Relaxed structures from a DFT study of interstitial Fe at the extrinsic stacking fault on (111) in Si (Fd-3m)

They can include metastable forms, forms that only their symmetry keeps from distorting, and reference structures, such as a clean host or a free molecule. Many lattices were held, and may come from another functional. Learned potentials proposed many of the starting structures, and made any amorphous part.

A periodic cell with the fault and a point defect at one site (1 Fe and 240 Si atoms, net moment 2 μB), relaxed in r2SCAN:
241
Lattice="11.54 -6.6626 0 0 13.3252 0 0 0 31.4439" pbc="T T T"
Si 9.617 -3.335 2.339
Si 3.847 -0.004 2.34
Si 7.694 -0.004 2.34
Si 1.924 3.328 2.34
Si 5.771 3.328 2.34
Si 9.618 3.328 2.341
Si 0.002 6.658 2.342
Si 3.847 6.659 2.341
Si 7.695 6.659 2.341
Si 1.924 9.99 2.339
Si 5.771 9.992 2.342
Si -0.001 13.321 2.342
Si 5.771 -1.113 3.126
Si 9.618 -1.115 3.124
Si 0.001 2.217 3.124
Si 3.848 2.217 3.124
Si 7.695 2.217 3.124
Si 1.925 5.548 3.126
Si 5.771 5.549 3.124
Si 9.617 5.548 3.126
Si 0.001 8.88 3.124
Si 3.848 8.88 3.124
Si 7.694 8.88 3.124
Si 1.924 12.211 3.124
Si 5.771 -1.115 5.48
Si 9.617 -1.115 5.478
Si 0.001 2.217 5.478
Si 3.847 2.217 5.479
Si 7.694 2.217 5.479
Si 1.924 5.548 5.48
Si 5.771 5.548 5.479
Si 9.617 5.548 5.48
Si 0 8.88 5.478
Si 3.847 8.879 5.478
Si 7.694 8.879 5.478
Si 1.924 12.211 5.478
Si 7.694 -2.226 6.262
Si 1.924 1.106 6.263
Si 5.771 1.107 6.263
Si 9.618 1.106 6.263
Si 0 4.438 6.262
Si 3.847 4.438 6.263
Si 7.694 4.438 6.263
Si 1.923 7.77 6.262
Si 5.771 7.769 6.263
Si 9.618 7.77 6.263
Si 0.002 11.101 6.262
Si 3.847 11.099 6.262
Si 9.618 -5.553 8.617
Si 7.693 -2.226 8.616
Si 11.537 -2.222 8.616
Si 1.922 1.107 8.618
Si 5.769 1.107 8.618
Si 9.617 1.108 8.618
Si 3.845 4.44 8.618
Si 7.694 4.44 8.618
Si 1.921 7.772 8.616
Si 5.77 7.772 8.618
Si 0.002 11.103 8.616
Si 3.846 11.1 8.617
Si 9.616 -3.333 9.404
Si 3.846 -0.005 9.398
Si 7.693 -0.005 9.397
Si 1.92 3.33 9.397
Si 5.769 3.329 9.399
Si 9.619 3.33 9.398
Si 0 6.661 9.403
Si 3.844 6.663 9.398
Si 7.695 6.663 9.398
Si 1.923 9.992 9.404
Si 5.769 9.992 9.403
Si -0.001 13.323 9.403
Si 3.843 -0.007 11.749
Si 7.693 -0.007 11.749
Si 1.914 3.334 11.749
Si 9.622 3.334 11.749
Si 3.839 6.668 11.749
Si 7.697 6.668 11.749
Si 11.538 -6.662 11.757
Si 5.768 -3.331 11.757
Si 9.615 -3.331 11.757
Si 11.538 0 11.757
Si 5.768 3.332 11.752
Si 1.921 9.994 11.758
Si 7.692 -4.44 12.547
Si 11.537 -4.442 12.547
Si 5.768 -1.11 12.544
Si 9.616 -1.111 12.547
Si 3.836 2.216 12.52
Si 7.7 2.216 12.521
Si 1.922 5.553 12.544
Si 5.768 5.563 12.521
Si 9.615 5.552 12.544
Si -0.001 8.883 12.547
Si 3.845 8.886 12.547
Si 1.92 12.215 12.547
Si 7.693 -4.439 14.922
Si 11.538 -4.438 14.922
Si 1.922 -1.108 14.922
Si 5.768 -1.11 14.918
Si 9.614 -1.108 14.922
Si 3.814 2.206 14.888
Si 7.721 2.206 14.889
Si 11.538 2.225 14.922
Si 1.92 5.556 14.919
Si 5.768 5.59 14.889
Si 9.615 5.556 14.919
Si 3.844 8.887 14.922
Si 5.767 3.334 15.544
Si 11.538 -6.66 15.709
Si 5.768 -3.33 15.71
Si 9.615 -3.328 15.712
Si 3.847 -0.002 15.713
Si 7.689 -0.002 15.713
Si 11.537 0.004 15.709
Si 1.918 3.338 15.712
Si 9.616 3.338 15.713
Si 3.84 6.666 15.713
Si 7.695 6.666 15.713
Si 1.921 9.997 15.712
Si 5.767 3.335 17.836
Si 11.536 -6.659 18.061
Si 5.768 -3.325 18.061
Si 9.614 -3.328 18.064
Si 3.849 0.015 18.068
Si 7.687 0.017 18.068
Si 1.933 3.334 18.068
Si 9.601 3.335 18.068
Si 0 6.666 18.061
Si 3.852 6.657 18.068
Si 7.683 6.656 18.068
Si 1.92 9.998 18.064
Si 3.845 -2.213 18.846
Si 7.69 -2.211 18.847
Si 1.92 1.115 18.847
Si 9.616 1.114 18.848
Si 0.002 4.445 18.847
Si 11.532 4.445 18.847
Si 1.925 7.774 18.847
Si 5.768 7.779 18.848
Si 9.61 7.773 18.847
Si 5.768 1.142 18.851
Si 3.868 4.432 18.851
Si 7.666 4.432 18.852
Fe 5.767 3.335 20.031
Si 9.611 -5.55 21.219
Si 3.846 -2.21 21.218
Si 7.691 -2.21 21.219
Si 1.921 1.115 21.217
Si 5.767 1.143 21.217
Si 9.616 1.115 21.218
Si 0.003 4.446 21.219
Si 3.868 4.433 21.217
Si 7.667 4.433 21.218
Si 11.533 4.445 21.219
Si 1.926 7.775 21.219
Si 5.768 7.78 21.218
Si 11.537 -6.658 22.005
Si 5.769 -3.323 22.005
Si 9.615 -3.326 22.004
Si 3.849 0.017 22.001
Si 7.686 0.017 22
Si 1.933 3.334 22
Si 9.602 3.335 22.001
Si 0 6.668 22.005
Si 3.854 6.658 22
Si 7.684 6.659 22
Si 1.922 10 22.004
Si 5.768 3.337 22.227
Si 11.538 -6.658 24.359
Si 5.769 -3.327 24.359
Si 9.615 -3.326 24.359
Si 3.846 0 24.358
Si 7.69 0 24.357
Si 11.538 0.005 24.359
Si 1.919 3.339 24.357
Si 9.617 3.339 24.357
Si 3.841 6.669 24.357
Si 7.696 6.669 24.357
Si 1.921 9.998 24.359
Si 5.767 3.336 24.523
Si 7.693 -4.436 25.145
Si 11.538 -4.438 25.145
Si 1.921 -1.106 25.145
Si 5.769 -1.108 25.147
Si 9.616 -1.106 25.145
Si 11.539 2.226 25.145
Si 1.921 5.558 25.146
Si 9.616 5.557 25.146
Si 3.845 8.889 25.145
Si 3.814 2.208 25.178
Si 7.721 2.208 25.177
Si 5.768 5.592 25.178
Si 7.692 -4.438 27.501
Si 11.538 -4.439 27.501
Si 1.921 -1.109 27.501
Si 5.769 -1.109 27.502
Si 9.616 -1.109 27.501
Si 3.836 2.218 27.528
Si 7.701 2.218 27.527
Si 1.921 5.555 27.502
Si 5.769 5.565 27.527
Si 9.616 5.555 27.502
Si 0 8.886 27.501
Si 3.845 8.887 27.501
Si 9.615 -5.549 28.287
Si 3.845 -2.219 28.287
Si 7.693 -2.218 28.287
Si 1.913 1.107 28.299
Si 5.769 1.109 28.293
Si 9.625 1.108 28.299
Si -0.001 4.443 28.287
Si 3.843 4.446 28.294
Si 7.696 4.446 28.293
Si 1.923 7.776 28.287
Si 5.769 7.786 28.299
Si -0.001 11.106 28.287
Si 9.616 -5.553 30.643
Si 3.846 -2.222 30.643
Si 7.693 -2.222 30.643
Si 5.77 1.108 30.648
Si 0 4.44 30.643
Si 3.845 4.442 30.648
Si 7.695 4.441 30.648
Si 1.924 7.772 30.643
Si 0 11.103 30.643
Si 1.919 1.107 30.651
Si 9.62 1.107 30.651
Si 5.77 7.776 30.651
Si 5.77 -3.329 31.432
Si 9.617 -3.332 31.427
Si 3.846 -0.002 31.43
Si 7.695 -0.002 31.43
Si 1.922 3.33 31.43
Si 5.77 3.33 31.429
Si 9.618 3.33 31.43
Si 0.003 6.659 31.432
Si 3.847 6.663 31.43
Si 7.694 6.663 31.43
Si 11.537 6.659 31.432
Si 1.924 9.993 31.427

A periodic cell with the fault and a point defect at one site (1 Fe and 240 Si atoms, net moment 2 μB), relaxed in r2SCAN:
241
Lattice="11.54 -6.6626 0 0 13.3252 0 0 0 31.4439" pbc="T T T"
Si 9.58 -3.299 2.335
Si 3.867 -0.025 2.316
Si 7.689 0.004 2.334
Si 11.534 0.02 2.334
Si 9.601 3.326 2.332
Si 1.868 3.389 2.273
Si 5.758 3.354 2.348
Si 11.524 6.643 2.314
Si 3.845 6.677 2.334
Si 7.693 6.665 2.336
Si 1.914 10.004 2.339
Si 5.763 9.984 2.33
Si 11.477 -4.446 3.032
Si 1.926 -1.096 3.125
Si 5.781 -1.129 3.116
Si 9.616 -1.087 3.131
Si 3.873 2.185 3.107
Si 7.679 2.222 3.124
Si 11.53 2.234 3.124
Si 9.608 5.541 3.116
Si 1.916 5.581 3.113
Si 5.764 5.571 3.131
Si 3.838 8.893 3.122
Si 7.682 8.884 3.123
Fe 1.923 2.221 4.301
Si 7.711 -4.443 5.478
Si 11.516 -4.406 5.495
Si 5.773 -1.134 5.471
Si 9.608 -1.092 5.486
Si 7.708 2.22 5.479
Si 1.924 5.538 5.477
Si 9.625 5.533 5.471
Si 5.781 5.563 5.486
Si 0.012 8.874 5.48
Si 3.86 8.87 5.478
Si 1.933 12.185 5.489
Si 3.913 2.225 5.569
Si 7.701 -2.225 6.267
Si 11.522 -2.195 6.286
Si 1.983 1.053 6.329
Si 5.809 1.078 6.267
Si 9.627 1.121 6.272
Si 7.697 4.439 6.266
Si 3.866 4.461 6.288
Si 1.936 7.763 6.263
Si 5.788 7.778 6.27
Si 9.631 7.751 6.254
Si 0.005 11.09 6.268
Si 3.856 11.084 6.267
Si 9.625 -5.549 8.616
Si 3.85 -2.216 8.623
Si 7.698 -2.215 8.623
Si 11.537 -2.203 8.637
Si 5.779 1.109 8.623
Si 9.621 1.119 8.627
Si 7.698 4.447 8.621
Si 3.856 4.459 8.637
Si 1.928 7.776 8.621
Si 5.775 7.782 8.625
Si 0.006 11.109 8.624
Si 1.92 1.131 8.655
Si 5.774 -3.323 9.409
Si 9.619 -3.328 9.407
Si 0 0.004 9.416
Si 3.85 0.006 9.408
Si 7.701 0.004 9.413
Si 5.777 3.333 9.405
Si 9.621 3.339 9.409
Si 1.926 3.355 9.413
Si 0.003 6.677 9.416
Si 3.853 6.677 9.417
Si 7.699 6.669 9.403
Si 1.928 9.997 9.406
Si 5.774 -3.327 11.762
Si 9.62 -3.331 11.76
Si 0.001 -0.001 11.767
Si 3.853 0.001 11.761
Si 7.7 0.001 11.764
Si 1.927 3.338 11.765
Si 5.775 3.333 11.758
Si 9.62 3.335 11.762
Si 0.004 6.67 11.767
Si 3.852 6.67 11.767
Si 7.699 6.666 11.758
Si 1.927 9.996 11.76
Si 7.696 -4.44 12.549
Si 1.928 -1.109 12.548
Si 9.623 -1.109 12.55
Si 0.004 2.223 12.548
Si 3.851 2.223 12.547
Si 7.698 2.223 12.549
Si 5.775 5.555 12.546
Si 5.776 -1.108 12.551
Si 1.928 5.558 12.552
Si 9.618 5.554 12.553
Si 0.004 8.889 12.553
Si 3.851 8.89 12.553
Si 7.696 -4.441 14.922
Si 1.927 -1.109 14.922
Si 5.774 -1.109 14.924
Si 9.621 -1.11 14.923
Si 0.003 2.222 14.921
Si 3.85 2.222 14.921
Si 7.697 2.222 14.922
Si 1.927 5.555 14.924
Si 5.774 5.553 14.92
Si 9.618 5.554 14.925
Si 0.003 8.887 14.925
Si 3.85 8.887 14.925
Si 5.773 -3.33 15.71
Si 9.619 -3.331 15.709
Si 0.003 0.001 15.708
Si 3.85 0.001 15.709
Si 7.697 0.001 15.709
Si 1.927 3.332 15.708
Si 5.773 3.332 15.708
Si 9.619 3.333 15.711
Si 0.003 6.664 15.71
Si 3.851 6.664 15.709
Si 7.695 6.664 15.71
Si 1.926 9.996 15.711
Si 5.773 -3.331 18.061
Si 9.619 -3.331 18.059
Si 0.003 0 18.059
Si 3.849 0.001 18.059
Si 7.696 0 18.06
Si 1.926 3.331 18.059
Si 5.772 3.332 18.059
Si 9.619 3.332 18.061
Si 0.002 6.663 18.06
Si 3.85 6.663 18.059
Si 7.695 6.663 18.06
Si 1.926 9.995 18.061
Si 9.619 -5.552 18.845
Si 3.849 -2.22 18.846
Si 7.696 -2.221 18.846
Si 1.925 1.111 18.846
Si 5.772 1.111 18.845
Si 9.619 1.111 18.847
Si 0.002 4.441 18.846
Si 3.849 4.441 18.846
Si 7.695 4.442 18.846
Si 1.926 7.773 18.846
Si 5.772 7.773 18.847
Si 0.002 11.105 18.847
Si 9.618 -5.554 21.218
Si 3.848 -2.222 21.219
Si 7.695 -2.222 21.22
Si 1.924 1.109 21.219
Si 5.771 1.109 21.218
Si 9.618 1.109 21.22
Si 0.001 4.44 21.219
Si 3.848 4.44 21.219
Si 7.694 4.44 21.219
Si 1.925 7.771 21.218
Si 5.771 7.772 21.22
Si 0.001 11.103 21.22
Si 5.771 -3.332 22.007
Si 9.618 -3.333 22.007
Si 0.001 -0.001 22.007
Si 3.848 -0.001 22.006
Si 7.694 -0.001 22.006
Si 1.925 3.33 22.007
Si 5.771 3.329 22.006
Si 9.618 3.33 22.007
Si 0.001 6.66 22.005
Si 3.848 6.66 22.006
Si 7.695 6.662 22.006
Si 1.925 9.992 22.006
Si 9.617 -3.334 24.359
Si 3.846 -0.002 24.358
Si 7.693 -0.002 24.359
Si 1.923 3.329 24.36
Si 5.77 3.328 24.359
Si 9.617 3.329 24.36
Si 0 6.659 24.357
Si 3.847 6.658 24.358
Si 7.694 6.661 24.358
Si 1.923 9.99 24.358
Si 5.77 9.992 24.36
Si -0.001 13.323 24.36
Si 5.769 -1.112 25.142
Si 9.616 -1.113 25.141
Si 0 2.218 25.144
Si 3.847 2.218 25.143
Si 7.694 2.218 25.143
Si 1.923 5.55 25.143
Si 5.772 5.55 25.14
Si 9.616 5.55 25.145
Si 0 8.879 25.14
Si 3.847 8.879 25.14
Si 7.693 8.881 25.143
Si 1.923 12.211 25.14
Si 11.538 -4.445 27.499
Si 5.767 -1.112 27.497
Si 9.614 -1.114 27.495
Si 3.846 2.218 27.498
Si 7.693 2.218 27.498
Si 11.539 2.214 27.494
Si 1.921 5.549 27.498
Si 5.771 5.549 27.493
Si 9.614 5.549 27.5
Si 3.846 8.876 27.494
Si 7.692 8.88 27.497
Si 1.922 12.208 27.494
Si 7.69 -2.223 28.279
Si 11.537 -2.223 28.282
Si 1.922 1.103 28.278
Si 5.77 1.109 28.283
Si 9.615 1.105 28.281
Si 3.848 4.441 28.276
Si 7.691 4.437 28.285
Si 11.538 4.433 28.276
Si 1.922 7.77 28.283
Si 5.77 7.768 28.281
Si 9.615 7.771 28.285
Si 3.845 11.096 28.276
Si 7.689 -2.226 30.632
Si 1.923 1.086 30.632
Si 5.77 1.107 30.639
Si 9.615 1.102 30.636
Si -0.001 4.435 30.637
Si 3.85 4.438 30.629
Si 7.69 4.434 30.642
Si 11.537 4.427 30.628
Si 1.922 7.77 30.639
Si 5.768 7.764 30.636
Si 9.613 7.771 30.641
Si 3.846 11.089 30.629
Si 9.611 -3.33 31.423
Si 3.852 -0.018 31.409
Si 7.692 -0.006 31.422
Si 1.93 3.311 31.391
Si 5.764 3.327 31.43
Si 9.614 3.322 31.421
Si 11.534 6.644 31.409
Si 0 6.657 31.423
Si 3.844 6.657 31.422
Si 7.691 6.657 31.424
Si 1.921 9.99 31.425
Si 5.769 9.984 31.419

A periodic cell with the fault and a point defect at one site (1 Fe and 240 Si atoms, net moment 2 μB), relaxed in r2SCAN:
241
Lattice="11.54 -6.6626 0 0 13.3252 0 0 0 31.4439" pbc="T T T"
Si 5.771 -3.331 2.339
Si 9.618 -3.331 2.339
Si 0.001 0 2.339
Si 3.848 0 2.339
Si 7.694 0.001 2.339
Si 1.924 3.332 2.339
Si 5.771 3.332 2.339
Si 9.618 3.332 2.339
Si 0.001 6.663 2.339
Si 3.848 6.663 2.339
Si 7.695 6.663 2.339
Si 1.924 9.994 2.338
Si 7.695 -4.441 3.124
Si 1.925 -1.11 3.124
Si 5.771 -1.11 3.125
Si 9.618 -1.11 3.124
Si 0.001 2.221 3.124
Si 3.848 2.221 3.124
Si 7.695 2.222 3.124
Si 1.925 5.553 3.124
Si 5.772 5.553 3.124
Si 9.618 5.553 3.125
Si 0.002 8.884 3.123
Si 3.848 8.884 3.123
Si 7.694 -4.441 5.479
Si 1.924 -1.111 5.479
Si 5.771 -1.11 5.481
Si 9.617 -1.11 5.479
Si 0.001 2.221 5.479
Si 3.848 2.221 5.479
Si 7.694 2.222 5.479
Si 1.924 5.553 5.48
Si 5.771 5.552 5.479
Si 9.618 5.552 5.481
Si 0.001 8.883 5.479
Si 3.847 8.883 5.479
Si 9.617 -5.551 6.264
Si 3.848 -2.222 6.264
Si 7.695 -2.221 6.266
Si 1.925 1.111 6.263
Si 5.772 1.111 6.264
Si 9.618 1.111 6.263
Si 0 4.442 6.264
Si 3.848 4.442 6.264
Si 7.694 4.442 6.266
Si 1.924 7.774 6.266
Si 5.771 7.773 6.263
Si 0.002 11.104 6.264
Si 9.617 -5.552 8.619
Si 3.847 -2.222 8.619
Si 7.695 -2.222 8.622
Si 1.924 1.11 8.618
Si 5.772 1.11 8.619
Si 9.617 1.11 8.618
Si 0 4.442 8.619
Si 3.848 4.442 8.619
Si 7.692 4.441 8.622
Si 1.924 7.775 8.622
Si 5.771 7.773 8.618
Si 0.001 11.104 8.619
Si 5.771 -3.332 9.404
Si 9.619 -3.332 9.408
Si 0 0 9.4
Si 3.849 -0.001 9.4
Si 7.695 0 9.404
Si 1.924 3.332 9.4
Si 5.769 3.33 9.408
Si 9.617 3.33 9.404
Si 0 6.663 9.403
Si 3.848 6.663 9.403
Si 7.693 6.663 9.404
Si 1.924 9.996 9.409
Si 9.621 -3.334 11.764
Si 0.002 0 11.753
Si 3.846 0 11.753
Si 7.696 -0.001 11.757
Si 1.924 3.33 11.753
Si 5.766 3.329 11.764
Si 9.615 3.328 11.757
Si -0.001 6.664 11.757
Si 3.848 6.665 11.757
Si 7.691 6.662 11.757
Si 1.923 9.999 11.764
Si 5.772 9.991 11.757
Si 7.695 -4.443 12.548
Si 1.924 -1.101 12.55
Si 5.771 -1.111 12.538
Si 9.619 -1.112 12.548
Si 0.009 2.216 12.549
Si 3.839 2.216 12.549
Si 7.692 2.22 12.548
Si 1.924 5.553 12.538
Si 5.769 5.551 12.548
Si 9.617 5.551 12.538
Si 0.001 8.885 12.548
Si 3.847 8.885 12.548
Si 7.694 -4.441 14.922
Si 11.531 -4.436 14.915
Si 5.79 -1.121 14.91
Si 9.617 -1.113 14.921
Si 3.856 2.226 14.916
Si 7.692 2.222 14.922
Si 9.599 5.541 14.91
Si 1.924 5.574 14.91
Si 5.771 5.55 14.921
Si 0.002 8.883 14.922
Si 3.844 8.884 14.922
Si 1.924 12.205 14.916
Si 9.615 -3.332 15.714
Si 3.876 -0.016 15.694
Si 7.698 0.003 15.71
Si 11.535 0.001 15.71
Si 5.771 3.332 15.714
Si 9.618 3.326 15.71
Si 1.924 3.364 15.694
Si 11.512 6.647 15.694
Si 3.852 6.664 15.71
Si 7.69 6.666 15.71
Si 1.923 9.993 15.714
Si 5.769 9.989 15.71
Fe 1.923 1.111 16.476
Si 5.767 -3.33 18.061
Si 9.611 -3.328 18.06
Si 3.852 -0.002 18.061
Si 7.691 0.003 18.061
Si 1.924 3.338 18.062
Si 5.777 3.335 18.061
Si 9.621 3.332 18.061
Si -0.001 6.66 18.061
Si 3.848 6.66 18.061
Si 7.696 6.666 18.061
Si 11.536 6.661 18.061
Si 1.924 9.988 18.061
Si 9.619 -5.545 18.843
Si 7.689 -2.218 18.848
Si 11.535 -2.226 18.843
Si 5.768 1.118 18.842
Si 9.617 1.111 18.847
Si 3.852 4.437 18.843
Si 7.699 4.445 18.848
Si 1.923 7.768 18.848
Si 5.77 7.773 18.847
Si 0.007 11.104 18.842
Si 3.84 11.103 18.843
Si 1.924 1.112 18.874
Si 9.616 -5.549 21.217
Si 7.693 -2.22 21.221
Si 11.537 -2.221 21.217
Si 1.924 1.111 21.245
Si 5.772 1.113 21.217
Si 9.617 1.111 21.221
Si 3.85 4.442 21.217
Si 7.695 4.443 21.222
Si 1.924 7.773 21.221
Si 5.771 7.773 21.221
Si 0.002 11.103 21.216
Si 3.846 11.103 21.217
Si 5.769 -3.331 22.008
Si 9.617 -3.33 22.01
Si 3.854 -0.003 22.009
Si 7.693 0.001 22.008
Si 1.924 3.339 22.008
Si 5.772 3.332 22.01
Si 9.619 3.332 22.008
Si 0 6.662 22.008
Si 3.848 6.663 22.008
Si 7.695 6.664 22.008
Si 11.535 6.66 22.009
Si 1.924 9.994 22.009
Si 5.77 -3.331 24.362
Si 9.617 -3.331 24.363
Si -0.001 0 24.363
Si 3.849 0 24.363
Si 7.694 0 24.362
Si 1.924 3.333 24.362
Si 5.772 3.332 24.363
Si 9.617 3.332 24.362
Si 0 6.663 24.362
Si 3.848 6.663 24.362
Si 7.694 6.663 24.362
Si 1.924 9.994 24.362
Si 7.694 -4.441 25.147
Si 1.924 -1.11 25.145
Si 5.771 -1.111 25.148
Si 9.617 -1.11 25.147
Si 0.001 2.222 25.145
Si 3.848 2.222 25.145
Si 7.695 2.221 25.147
Si 1.924 5.554 25.147
Si 5.771 5.553 25.147
Si 9.617 5.552 25.148
Si 0.001 8.884 25.147
Si 3.847 8.884 25.146
Si 7.694 -4.441 27.502
Si 1.924 -1.11 27.501
Si 5.772 -1.11 27.503
Si 9.617 -1.11 27.502
Si 0.001 2.221 27.501
Si 3.848 2.221 27.501
Si 7.695 2.221 27.502
Si 1.924 5.553 27.502
Si 5.771 5.553 27.502
Si 9.617 5.552 27.503
Si 0.001 8.884 27.502
Si 3.848 8.884 27.502
Si 9.618 -5.551 28.287
Si 3.848 -2.22 28.287
Si 7.695 -2.221 28.288
Si 1.925 1.111 28.287
Si 5.771 1.111 28.287
Si 9.618 1.111 28.288
Si 0.001 4.442 28.286
Si 3.848 4.442 28.286
Si 7.694 4.442 28.288
Si 1.924 7.774 28.287
Si 5.771 7.774 28.288
Si 0.001 11.105 28.287
Si 9.618 -5.552 30.642
Si 3.848 -2.22 30.642
Si 7.694 -2.22 30.643
Si 1.924 1.111 30.643
Si 5.771 1.111 30.642
Si 9.618 1.111 30.643
Si 0.001 4.442 30.642
Si 3.848 4.442 30.642
Si 7.694 4.442 30.643
Si 1.924 7.773 30.642
Si 5.771 7.774 30.643
Si 0.001 11.105 30.642
Si 5.771 -3.33 31.428
Si 9.618 -3.331 31.427
Si 0.001 0 31.428
Si 3.848 0.001 31.427
Si 7.694 0.001 31.428
Si 1.925 3.332 31.427
Si 5.771 3.332 31.428
Si 9.618 3.332 31.428
Si 0.001 6.663 31.427
Si 3.848 6.663 31.427
Si 7.695 6.663 31.428
Si 1.925 9.994 31.427
